Relaxed structures: AgTlMnTe2

In AgTlMnTe2, every Tl atom was replaced by Na, K or In. Each began in the structure of AgTlMnTe2, and the atoms and the lattice relaxed within its symmetry.

AgTlMnTe2 (F222), spin-polarized, relaxed in PBEsol (VASP):
{"group": "F222", "cell": {"a": 6.003, "b": 6.006, "c": 14.787}, "sites": [["Ag", "4d", 0.25, 0.25, 0.75], ["Mn", "4c", 0.25, 0.25, 0.25], ["Te", "8g", 0, 0, 0.3688], ["Tl", "4a", 0, 0, 0]]}
